Relaxed structures: Fd-3m Lu2Sn2O7(110) on P42/nmc HfO2(100)

1 cell of Lu2Sn2O7(110) on 4 of HfO2(100), with [1-10] along [010]; the film is strained by +0.6% and −1.6% in the plane and +0.7% along its normal. The learned potential PET-MAD placed the film on the substrate, for up to three pairs of terminations. DFT then relaxed up to 6 Å on each side of the interface, with the rest of the substrate held and the rest of the film rigid, and the same atoms of each slab alone.

The interface (44 Hf, 20 Lu, 158 O and 20 Sn atoms), relaxed in r2SCAN+rVV10:
242
Lattice="7.1284 0 0 0 10.3046 0 0 0 51.84" pbc="T T F"
O 1.782 0.911 6.815
O 5.346 0.911 6.815
O 1.782 6.063 6.815
O 5.346 6.063 6.815
O 1.781 3.343 6.88
O 5.345 3.343 6.88
O 1.781 8.495 6.88
O 5.345 8.495 6.88
Hf -0.001 2.046 7.155
Hf 3.564 2.046 7.155
Hf -0.001 7.199 7.155
Hf 3.564 7.199 7.155
Hf 1.782 4.676 8.419
Hf 5.347 4.676 8.419
Hf 1.782 9.829 8.419
Hf 5.347 9.829 8.419
O 0.001 0.693 8.666
O 3.565 0.693 8.666
O 3.563 3.313 8.713
O 7.128 3.313 8.713
O 0.001 5.846 8.666
O 3.565 5.846 8.666
O 3.563 8.465 8.713
O 7.128 8.465 8.713
O 1.781 4.135 10.48
O 5.345 4.135 10.48
O 1.781 9.288 10.48
O 5.345 9.288 10.48
O 1.783 1.568 10.636
O 5.347 1.568 10.636
Hf 0.002 2.522 10.646
Hf 3.566 2.522 10.646
O 1.783 6.72 10.636
O 5.347 6.72 10.636
Hf 0.002 7.675 10.646
Hf 3.566 7.675 10.646
Hf 1.782 0 12.319
Hf 5.346 0 12.319
O 0 1.038 12.319
O 3.564 1.038 12.319
O 0 3.615 12.319
O 3.564 3.615 12.319
Hf 1.782 5.152 12.319
Hf 5.346 5.152 12.319
O 0 6.191 12.319
O 3.564 6.191 12.319
O 0 8.767 12.319
O 3.564 8.767 12.319
O 1.782 1.538 14.101
O 5.346 1.538 14.101
Hf 0 2.576 14.101
Hf 3.564 2.576 14.101
O 1.782 4.114 14.101
O 5.346 4.114 14.101
O 1.782 6.69 14.101
O 5.346 6.69 14.101
Hf 0 7.729 14.101
Hf 3.564 7.729 14.101
O 1.782 9.266 14.101
O 5.346 9.266 14.101
Hf 1.782 0 15.883
Hf 5.346 0 15.883
O 0 1.038 15.883
O 3.564 1.038 15.883
O 0 3.615 15.883
O 3.564 3.615 15.883
Hf 1.782 5.152 15.883
Hf 5.346 5.152 15.883
O 0 6.191 15.883
O 3.564 6.191 15.883
O 0 8.767 15.883
O 3.564 8.767 15.883
O 1.782 1.538 17.665
O 5.346 1.538 17.665
Hf 0 2.576 17.665
Hf 3.564 2.576 17.665
O 1.782 4.114 17.665
O 5.346 4.114 17.665
O 1.782 6.69 17.665
O 5.346 6.69 17.665
Hf 0 7.729 17.665
Hf 3.564 7.729 17.665
O 1.782 9.266 17.665
O 5.346 9.266 17.665
Hf 1.782 0 19.448
Hf 5.346 0 19.448
O 0 1.038 19.448
O 3.564 1.038 19.448
O 0 3.615 19.448
O 3.564 3.615 19.448
Hf 1.782 5.152 19.448
Hf 5.346 5.152 19.448
O 0 6.191 19.448
O 3.564 6.191 19.448
O 0 8.767 19.448
O 3.564 8.767 19.448
O 1.782 6.703 21.146
O 5.346 1.552 21.248
Hf 0 2.602 21.209
Hf 3.565 2.602 21.209
O 5.346 6.708 21.153
Hf 0.003 7.659 21.168
Hf 3.561 7.659 21.168
O 1.782 9.267 21.191
O 5.346 9.272 21.227
O 1.782 1.534 21.288
O 1.782 4.13 21.278
O 5.346 4.133 21.285
O 0.053 8.696 22.972
O 3.511 8.696 22.972
Hf 1.782 10.172 23.003
Hf 5.346 10.171 23.045
O 3.58 0.979 23.083
O 7.113 0.979 23.083
O 0.016 3.533 23.067
O 3.548 3.533 23.068
O 3.567 6.067 23.053
O 7.126 6.067 23.053
Hf 1.782 4.946 23.315
Hf 5.346 4.964 23.293
Hf 3.582 2.334 24.712
Hf 7.111 2.334 24.712
Hf 3.573 7.57 24.677
Hf 7.12 7.57 24.677
O 1.782 9.016 24.749
O 5.346 8.953 24.674
O 1.782 1.153 24.839
O 1.782 6.479 24.843
O 5.346 1.161 24.902
O 1.782 3.634 24.913
O 5.346 3.639 24.865
O 5.346 6.458 24.864
Sn 1.782 10.089 26.482
O 0.018 8.594 26.56
O 3.547 8.594 26.56
Lu 5.347 9.981 26.551
O 0.132 1.212 26.833
O 3.433 1.212 26.833
O 5.346 3.076 27.776
O 1.782 3.418 28.151
Sn 0.013 2.585 28.392
Sn 3.552 2.585 28.392
O 5.347 6.438 28.413
O 1.782 9.546 28.396
Lu 3.601 7.791 28.62
Lu 7.092 7.791 28.62
O 5.347 9.281 28.602
O 1.782 6.695 28.699
O 0.048 1.285 29.92
O 3.517 1.285 29.919
O 3.696 3.932 29.948
O 6.998 3.932 29.948
Sn 5.347 5.192 30.047
Sn 1.783 0.108 30.213
Lu 1.782 5.295 30.247
Lu 5.347 10.231 30.459
O 3.837 6.453 30.586
O 6.856 6.454 30.587
O 0.284 9.073 30.561
O 3.281 9.073 30.559
O 1.782 1.054 32.001
O 5.347 4.26 32.002
O 5.346 1.367 32.134
Lu 3.594 2.716 32.084
Lu 7.1 2.715 32.085
O 1.783 3.937 32.109
O 1.782 6.803 32.098
Sn 0.011 7.759 32.09
Sn 3.555 7.759 32.089
O 5.347 8.737 32.099
O 3.794 6.504 33.641
O 6.899 6.505 33.644
O 0.23 9.067 33.645
O 3.336 9.067 33.642
Sn 1.782 0.059 33.88
Lu 5.346 0.058 33.88
Lu 1.782 5.21 33.882
Sn 5.347 5.21 33.881
O 0.226 1.352 34.117
O 3.335 1.353 34.118
O 3.797 3.914 34.118
O 6.9 3.915 34.118
O 5.348 1.709 35.705
Sn 0.001 2.633 35.702
Sn 3.565 2.633 35.703
O 1.782 3.559 35.7
O 5.346 6.113 35.702
O 1.783 6.485 35.701
Lu 0.001 7.789 35.702
Lu 3.565 7.785 35.703
O 5.345 9.088 35.704
O 1.782 9.461 35.703
O 0.23 1.352 37.285
O 3.335 1.353 37.288
O 3.794 3.914 37.289
O 6.9 3.915 37.286
Sn 1.783 0.057 37.525
Lu 5.346 0.058 37.526
Lu 1.782 5.21 37.523
Sn 5.347 5.211 37.524
O 3.791 6.504 37.761
O 6.899 6.505 37.762
O 0.233 9.066 37.763
O 3.336 9.067 37.762
O 5.346 1.377 39.293
O 1.782 6.818 39.325
Sn 0.015 7.757 39.329
Sn 3.55 7.757 39.328
O 5.346 8.705 39.289
O 1.782 1.056 39.361
Lu 3.582 2.715 39.366
Lu 7.109 2.713 39.367
O 1.781 3.96 39.398
O 5.347 4.32 39.443
O 0.246 9.121 40.811
O 3.318 9.121 40.81
O 3.813 6.497 40.888
O 6.88 6.497 40.891
Lu 5.347 10.246 40.933
Sn 1.783 0.117 41.143
Lu 1.783 5.276 41.323
Sn 5.347 5.283 41.411
O 0.136 1.359 41.472
O 3.426 1.36 41.472
O 3.799 3.969 41.638
O 6.895 3.968 41.637
O 5.343 9.342 42.846
O 1.782 6.678 42.891
Lu 3.576 7.835 42.949
Lu 7.115 7.838 42.948
O 1.782 9.438 42.875
Sn 0.083 2.569 43.099
Sn 3.481 2.569 43.099
O 5.346 6.468 43.103
O 1.782 3.589 43.235
O 5.347 2.264 43.685
Lu 5.346 0.025 44.647
O 0.329 1.221 44.595
O 3.238 1.22 44.596
Sn 1.782 10.067 44.751
O 0.071 8.964 44.958
O 3.493 8.961 44.96

The strained slab of Fd-3m Lu2Sn2O7(110) alone (20 Lu, 70 O and 20 Sn atoms), relaxed in r2SCAN+rVV10:
110
Lattice="7.1284 0 0 0 10.3046 0 0 0 32" pbc="T T F"
O 0.048 8.941 6.83
O 3.52 8.941 6.831
Sn 1.784 10.039 6.989
Lu 5.348 0.022 7.128
O 0.318 1.18 7.173
O 3.25 1.18 7.174
O 5.348 2.213 8.064
O 1.784 3.552 8.507
Sn 0.082 2.546 8.651
Sn 3.486 2.545 8.652
O 5.348 6.507 8.655
Lu 3.579 7.844 8.816
Lu 7.117 7.844 8.816
O 1.784 6.699 8.892
O 5.349 9.337 8.91
O 1.783 9.427 8.863
O 3.788 3.969 10.083
O 6.909 3.971 10.081
O 0.124 1.345 10.277
O 3.444 1.345 10.277
Sn 5.348 5.27 10.319
Lu 1.784 5.269 10.413
Sn 1.784 0.101 10.592
O 3.803 6.472 10.833
O 6.892 6.473 10.834
Lu 5.349 10.236 10.804
O 0.241 9.107 10.903
O 3.327 9.106 10.901
O 1.784 3.934 12.333
O 5.349 4.269 12.271
O 1.784 1.062 12.355
O 5.348 1.363 12.438
Lu 3.588 2.696 12.374
Lu 7.11 2.694 12.376
O 1.784 6.793 12.398
Sn 0.017 7.74 12.383
Sn 3.551 7.74 12.382
O 5.349 8.706 12.421
O 3.796 6.486 13.939
O 6.9 6.487 13.942
O 0.231 9.048 13.943
O 3.337 9.049 13.94
Sn 1.784 0.04 14.178
Lu 5.348 0.039 14.177
Lu 1.784 5.191 14.18
Sn 5.349 5.191 14.179
O 0.228 1.333 14.415
O 3.337 1.334 14.416
O 3.799 3.895 14.416
O 6.902 3.896 14.416
O 5.349 1.691 16.003
Sn 0.002 2.615 16
Sn 3.566 2.615 16.001
O 1.783 3.54 15.998
O 5.348 6.095 16
O 1.785 6.467 15.999
Lu 0.003 7.771 15.999
Lu 3.566 7.766 16.001
O 5.347 9.069 16.002
O 1.784 9.442 16.001
O 0.232 1.333 17.583
O 3.336 1.335 17.586
O 3.796 3.896 17.587
O 6.902 3.896 17.584
Sn 1.785 0.039 17.823
Lu 5.348 0.039 17.823
Lu 1.784 5.191 17.821
Sn 5.348 5.192 17.822
O 3.792 6.486 18.059
O 6.901 6.486 18.06
O 0.235 9.047 18.06
O 3.338 9.049 18.06
O 5.348 1.358 19.591
O 1.784 6.799 19.622
Sn 0.016 7.738 19.627
Sn 3.551 7.738 19.626
O 5.347 8.686 19.587
O 1.784 1.037 19.659
Lu 3.584 2.696 19.663
Lu 7.111 2.694 19.665
O 1.782 3.941 19.696
O 5.348 4.302 19.74
O 0.248 9.103 21.109
O 3.32 9.102 21.108
O 3.814 6.478 21.186
O 6.882 6.478 21.188
Lu 5.349 10.227 21.231
Sn 1.784 0.098 21.441
Lu 1.785 5.257 21.621
Sn 5.349 5.264 21.709
O 0.138 1.341 21.77
O 3.428 1.342 21.77
O 6.897 3.949 21.934
O 3.8 3.95 21.936
O 5.345 9.323 23.144
O 1.783 6.66 23.189
Lu 3.577 7.816 23.246
Lu 7.116 7.819 23.246
O 1.784 9.419 23.173
Sn 0.085 2.55 23.397
Sn 3.482 2.55 23.397
O 5.348 6.45 23.401
O 1.783 3.571 23.533
O 5.348 2.245 23.982
Lu 5.347 0.006 24.945
O 0.331 1.203 24.893
O 3.24 1.201 24.893
Sn 1.784 10.049 25.049
O 0.073 8.945 25.256
O 3.495 8.943 25.258
